Relaxed structures: P63/mmc Mg(10-11) on P6222 CrSi2(10-10)

6 cells of Mg(10-11) on 4 of CrSi2(10-10), with [1-10-1] along [1-21-3]; the film is strained by +4.0% and −4.8% in the plane and +0.3% along its normal. The learned potential PET-MAD placed the film on the substrate, for up to three pairs of terminations. DFT then relaxed up to 6 Å on each side of the interface, with the rest of the substrate held and the rest of the film rigid, and the same atoms of each slab alone.

The interface (Cr72Mg60Si144), relaxed in r2SCAN+rVV10:
276
Lattice="4.3608 6.3101 0 -13.0823 6.3101 0 0 0 48" pbc="T T F"
Cr -11.972 6.338 7.002
Cr -7.612 6.338 7.002
Cr -3.251 6.338 7.002
Cr 1.11 6.338 7.002
Si -2.215 2.088 7.41
Si -10.937 8.398 7.41
Si -6.576 8.398 7.41
Si -2.215 8.398 7.41
Si -7.829 4.188 7.909
Si -3.469 4.188 7.909
Si 0.892 4.188 7.909
Si -9.769 6.318 7.949
Si -5.408 6.318 7.949
Si -1.047 6.318 7.949
Si 3.314 6.318 7.949
Si -7.829 10.498 7.909
Cr -4.384 2.137 8.764
Cr -0.023 2.137 8.764
Cr -8.744 8.447 8.764
Cr -4.384 8.447 8.764
Si -11.957 6.266 9.307
Si -7.596 6.266 9.307
Si -3.236 6.266 9.307
Si 1.125 6.266 9.307
Si -5.481 4.228 9.382
Si -1.12 4.228 9.382
Si -9.841 10.538 9.382
Si -5.481 10.538 9.382
Si -2.189 2.101 9.922
Si -10.911 8.411 9.922
Si -6.55 8.411 9.922
Si -2.189 8.411 9.922
Cr -9.805 6.309 10.638
Cr -5.445 6.309 10.638
Cr -1.084 6.309 10.638
Cr 3.277 6.309 10.638
Cr -7.633 4.21 10.656
Cr -3.273 4.21 10.656
Cr 1.088 4.21 10.656
Cr -7.633 10.52 10.656
Si -0.005 2.105 11.233
Si -8.727 8.415 11.233
Si -4.366 8.415 11.233
Si -0.005 8.415 11.233
Si -5.443 4.206 11.879
Si -1.082 4.206 11.879
Si -11.998 6.316 11.856
Si -7.638 6.316 11.856
Si -3.277 6.316 11.856
Si 1.084 6.316 11.856
Si -9.803 10.516 11.879
Si -5.443 10.516 11.879
Cr -2.18 2.103 12.506
Cr -10.902 8.414 12.506
Cr -6.541 8.414 12.506
Cr -2.18 8.414 12.506
Si -7.635 4.207 13.134
Si -3.274 4.207 13.134
Si 1.087 4.207 13.134
Si -9.809 6.31 13.134
Si -5.448 6.31 13.134
Si -1.087 6.31 13.134
Si 3.274 6.31 13.134
Si -7.635 10.517 13.134
Si -4.361 2.103 13.761
Si 0 2.103 13.761
Si -8.722 8.414 13.761
Si -4.361 8.414 13.761
Cr -5.451 4.207 14.395
Cr -1.09 4.207 14.395
Cr -11.992 6.31 14.395
Cr -7.631 6.31 14.395
Cr -3.271 6.31 14.395
Cr 1.09 6.31 14.395
Cr -9.812 10.517 14.395
Cr -5.451 10.517 14.395
Si -2.18 2.103 15.028
Si -10.902 8.414 15.028
Si -6.541 8.414 15.028
Si -2.18 8.414 15.028
Si -7.628 4.207 15.655
Si -3.267 4.207 15.655
Si 1.093 4.207 15.655
Si -9.815 6.31 15.655
Si -5.454 6.31 15.655
Si -1.093 6.31 15.655
Si 3.267 6.31 15.655
Si -7.628 10.517 15.655
Cr -4.361 2.103 16.283
Cr 0 2.103 16.283
Cr -8.722 8.414 16.283
Cr -4.361 8.414 16.283
Si -5.454 4.207 16.91
Si -1.093 4.207 16.91
Si -11.989 6.31 16.91
Si -7.628 6.31 16.91
Si -3.267 6.31 16.91
Si 1.093 6.31 16.91
Si -9.815 10.517 16.91
Si -5.454 10.517 16.91
Si -2.18 2.103 17.538
Si -10.902 8.414 17.538
Si -6.541 8.414 17.538
Si -2.18 8.414 17.538
Cr -7.631 4.207 18.171
Cr -3.271 4.207 18.171
Cr 1.09 4.207 18.171
Cr -9.812 6.31 18.171
Cr -5.451 6.31 18.171
Cr -1.09 6.31 18.171
Cr 3.271 6.31 18.171
Cr -7.631 10.517 18.171
Si -4.361 2.103 18.804
Si 0 2.103 18.804
Si -8.722 8.414 18.804
Si -4.361 8.414 18.804
Si -5.448 4.207 19.432
Si -1.087 4.207 19.432
Si -11.995 6.31 19.432
Si -7.635 6.31 19.432
Si -3.274 6.31 19.432
Si 1.087 6.31 19.432
Si -9.809 10.517 19.432
Si -5.448 10.517 19.432
Cr -2.18 2.103 20.059
Cr -10.902 8.414 20.059
Cr -6.541 8.414 20.059
Cr -2.18 8.414 20.059
Si -7.635 4.207 20.687
Si -3.274 4.207 20.687
Si 1.087 4.207 20.687
Si -9.809 6.31 20.687
Si -5.448 6.31 20.687
Si -1.087 6.31 20.687
Si 3.274 6.31 20.687
Si -7.635 10.517 20.687
Si -4.361 2.103 21.315
Si 0 2.103 21.315
Si -8.722 8.414 21.315
Si -4.361 8.414 21.315
Cr -5.451 4.207 21.948
Cr -1.09 4.207 21.948
Cr -11.992 6.31 21.948
Cr -7.631 6.31 21.948
Cr -3.271 6.31 21.948
Cr 1.09 6.31 21.948
Cr -9.812 10.517 21.948
Cr -5.451 10.517 21.948
Si -2.18 2.103 22.581
Si -10.902 8.414 22.581
Si -6.541 8.414 22.581
Si -2.18 8.414 22.581
Si -7.628 4.207 23.208
Si -3.267 4.207 23.208
Si 1.093 4.207 23.208
Si -9.815 6.31 23.208
Si -5.454 6.31 23.208
Si -1.093 6.31 23.208
Si 3.267 6.31 23.208
Si -7.628 10.517 23.208
Cr -4.359 2.112 23.831
Cr 0.001 2.112 23.829
Cr -8.72 8.422 23.831
Cr -4.36 8.42 23.829
Si -7.627 6.314 24.449
Si 1.094 6.314 24.448
Si -5.451 4.199 24.469
Si -1.092 4.201 24.463
Si -11.99 6.313 24.451
Si -3.268 6.313 24.455
Si -9.812 10.51 24.467
Si -5.451 10.509 24.462
Si -2.186 2.1 25.105
Si -10.901 8.408 25.098
Si -6.544 8.409 25.105
Si -2.182 8.408 25.101
Cr -7.62 4.204 25.725
Cr -3.263 4.206 25.735
Cr 1.104 4.205 25.724
Cr -9.803 6.311 25.691
Cr -5.45 6.307 25.704
Cr -1.084 6.311 25.694
Cr 3.272 6.308 25.699
Cr -7.624 10.514 25.733
Si -0.004 2.104 26.382
Si -8.726 8.415 26.402
Si -4.364 8.409 26.392
Si -0.008 8.417 26.398
Si -12.028 6.289 26.941
Si -7.626 6.293 26.929
Si -3.308 6.289 26.949
Si 1.086 6.292 26.93
Si -5.432 4.232 27.031
Si -1.085 4.224 26.994
Si -9.791 10.538 27.025
Si -5.453 10.519 26.99
Cr -2.204 2.052 27.604
Cr -10.927 8.361 27.576
Cr -6.564 8.366 27.615
Cr -2.205 8.366 27.575
Si -9.824 6.314 28.2
Si -1.129 6.322 28.245
Si -7.612 4.118 28.319
Si 1.123 4.115 28.316
Si 3.238 6.304 28.339
Si -3.243 4.145 28.398
Si -5.521 6.301 28.375
Si -7.612 10.452 28.402
Si -0.14 2.149 28.903
Si -4.485 8.45 28.923
Si -0.131 8.476 28.947
Si -8.853 8.48 28.964
Cr -1.052 4.304 29.344
Cr -5.441 10.611 29.346
Cr -5.486 4.244 29.421
Cr -9.837 10.576 29.413
Mg 1.025 6.198 30.039
Mg -7.848 6.172 30.085
Mg -11.759 6.347 30.067
Mg -3.202 6.272 30.151
Mg -2.455 2.699 30.846
Mg -6.68 8.816 30.818
Mg 0.904 3.213 31.037
Mg -3.479 9.614 31.058
Mg -9.527 8.578 31.602
Mg -0.923 8.571 31.593
Mg -5.634 5.661 31.896
Mg 3.399 5.953 31.876
Mg -1.011 5.261 32.012
Mg -9.89 5.055 32.26
Mg -11.549 7.311 33.385
Mg 0.991 7.252 33.464
Mg -5.071 8.279 33.463
Mg -0.98 2.752 33.629
Mg -3.713 4.168 33.555
Mg 1.813 4.2 33.682
Mg -7.885 6.994 33.714
Mg -8.125 10.236 33.747
Mg -7.045 3.834 33.948
Mg -2.301 7.013 33.894
Mg -5.011 2.629 35.968
Mg 0.804 2.629 35.968
Mg -11.552 5.784 35.968
Mg -5.738 5.784 35.968
Mg 0.077 5.784 35.968
Mg -6.465 8.939 35.968
Mg -2.119 1.752 36.394
Mg -8.66 4.907 36.394
Mg -2.846 4.907 36.394
Mg 2.969 4.907 36.394
Mg -9.387 8.062 36.394
Mg -3.572 8.062 36.394
Mg -0.009 0.726 38.381
Mg -6.551 3.881 38.381
Mg -0.736 3.881 38.381
Mg -7.277 7.037 38.381
Mg -1.463 7.037 38.381
Mg -8.004 10.192 38.381
Mg -3.652 2.964 38.837
Mg -10.193 6.119 38.837
Mg -4.378 6.119 38.837
Mg 1.436 6.119 38.837
Mg -10.92 9.274 38.837
Mg -5.105 9.274 38.837
Mg -1.538 1.991 40.855
Mg -8.079 5.146 40.855
Mg -2.265 5.146 40.855
Mg 3.55 5.146 40.855
Mg -8.806 8.301 40.855
Mg -2.991 8.301 40.855
Mg -5.178 4.145 41.244
Mg 0.637 4.145 41.244
Mg -11.719 7.3 41.244
Mg -5.904 7.3 41.244
Mg -0.09 7.3 41.244
Mg -6.631 10.455 41.244

The strained slab of P63/mmc Mg(10-11) alone (Mg60), relaxed in r2SCAN+rVV10:
60
Lattice="4.3608 6.3101 0 -13.0823 6.3101 0 0 0 24" pbc="T T F"
Mg -2.568 3.452 6.814
Mg -9.11 6.607 6.813
Mg -3.295 6.607 6.814
Mg 2.519 6.608 6.814
Mg -9.837 9.764 6.813
Mg -4.023 9.763 6.814
Mg 0.329 2.456 7.206
Mg -6.213 5.611 7.206
Mg -0.397 5.611 7.205
Mg -6.94 8.766 7.207
Mg -1.125 8.766 7.206
Mg -7.666 11.921 7.206
Mg -4.126 4.627 9.261
Mg 1.689 4.627 9.262
Mg -10.666 7.782 9.261
Mg -4.852 7.782 9.261
Mg 0.962 7.782 9.261
Mg -5.579 10.937 9.262
Mg -0.496 0.541 9.704
Mg -7.037 3.696 9.704
Mg -1.223 3.696 9.704
Mg -7.764 6.851 9.704
Mg -1.949 6.851 9.704
Mg -8.491 10.006 9.704
Mg -4.962 2.654 11.789
Mg 0.852 2.654 11.789
Mg -11.503 5.809 11.789
Mg -5.689 5.809 11.789
Mg 0.126 5.809 11.789
Mg -6.415 8.964 11.789
Mg -2.07 1.777 12.215
Mg -8.611 4.932 12.215
Mg -2.796 4.932 12.215
Mg 3.018 4.932 12.215
Mg -9.338 8.087 12.215
Mg -3.523 8.087 12.215
Mg 0.04 0.751 14.202
Mg -6.502 3.906 14.202
Mg -0.687 3.906 14.202
Mg -7.228 7.062 14.202
Mg -1.414 7.062 14.202
Mg -7.955 10.217 14.202
Mg -3.603 2.989 14.658
Mg -10.144 6.144 14.658
Mg -4.33 6.144 14.658
Mg 1.485 6.144 14.658
Mg -10.871 9.299 14.658
Mg -5.056 9.299 14.658
Mg -1.489 2.016 16.677
Mg -8.03 5.171 16.677
Mg -2.216 5.171 16.677
Mg -8.757 8.326 16.677
Mg -2.942 8.326 16.677
Mg -9.484 11.481 16.677
Mg -5.129 4.17 17.065
Mg 0.686 4.17 17.065
Mg -11.67 7.325 17.065
Mg -5.855 7.325 17.065
Mg -0.041 7.325 17.065
Mg -6.582 10.48 17.065
